Computed properties of NaGaGeSe2S2 (C2)

This crystal was derived from NaGaGeS4 (I-4; itself a constructed crystal) by replacing 50% of the S by Se in an ordered pattern.

How was it computed?
Structure relaxed by r2SCAN in our DFT code. Relaxed separately: the hybrid HSE06 (VASP) and PBEsol (our DFT code).

Computing times, on virtual CPUs of a shared AMD EPYC server
Method | k-points | One run
r2SCAN (our DFT code) | 6×6×6 | 1.9 min on 1 CPU
PBEsol (our DFT code) | 6×6×6 | 71 s on 1 CPU
SCAN (VASP) | 6×6×6 | not given
B3LYP (our DFT code) | 3×3×3 | 89 s on 1 CPU
HSE06 (VASP) | 3×3×3 | not given
One run is the wall time to compute the 7-atom cell from scratch, at fixed geometry with those k-points, plus any analysis of its bands, orbitals and charges, which differs between methods. Semilocal runs correct the energies, forces and stresses of B3LYP (our DFT code) and HSE06 (VASP) for a coarse k-mesh, and a single run's time leaves them out.

The formation energy's elemental references include the S8 molecule. The HSE06 k-mesh is coarse, which can put its gap about 0.05 eV off.

Where are the atoms?
The crystal is monoclinic (C2). Its primitive cell in extended XYZ format, in Å:
7
Lattice="-3.1195 3.3348 4.545 3.1195 -3.3348 4.545 2.9881 3.2061 -4.545" pbc="T T T"
Na 0 0 8.607
S 1.502 -1.242 3.409
S 1.486 4.449 -1.136
Se 1.709 1.611 1.326
Se 1.279 1.595 5.871
Ga 0 0 4.591
Ge 3.054 -0.064 2.33

What does the calculation predict?
Band gap (eV): r2SCAN gives 2.79, HSE06 gives 3.45, PBEsol gives 2.25
Formation energy (eV/atom): r2SCAN gives −0.785, HSE06 gives −0.743, PBEsol gives −0.642
Volume per atom (Å³): r2SCAN gives 25.93, HSE06 gives 26.14, PBEsol gives 25.46
Mean static permittivity: r2SCAN gives 8.2, PBEsol gives 9.1
Bulk modulus (GPa): PBEsol gives 24
Harmonic-mean electron mass (m_e): r2SCAN gives 0.434, PBEsol gives 0.358

In r2SCAN the gap is direct; the valence edge is mainly Se p and S p.

What is known of its stability?
At 0 K, r2SCAN finds no imaginary vibration at the zone centre. Its r2SCAN energy of mixing from NaGaGeS4 and NaGaGeSe4 in the I-4 structure is −3 meV/atom.